Relaxed crystal structures

Ga2BiP (I-42d), relaxed in r2SCANh:
{"group": "I-42d", "cell": {"a": 5.881, "c": 11.607}, "sites": [["Ga", "8d", 0.2972, 0.25, 0.125], ["Bi", "4a", 0, 0, 0], ["P", "4b", 0, 0, 0.5]]}
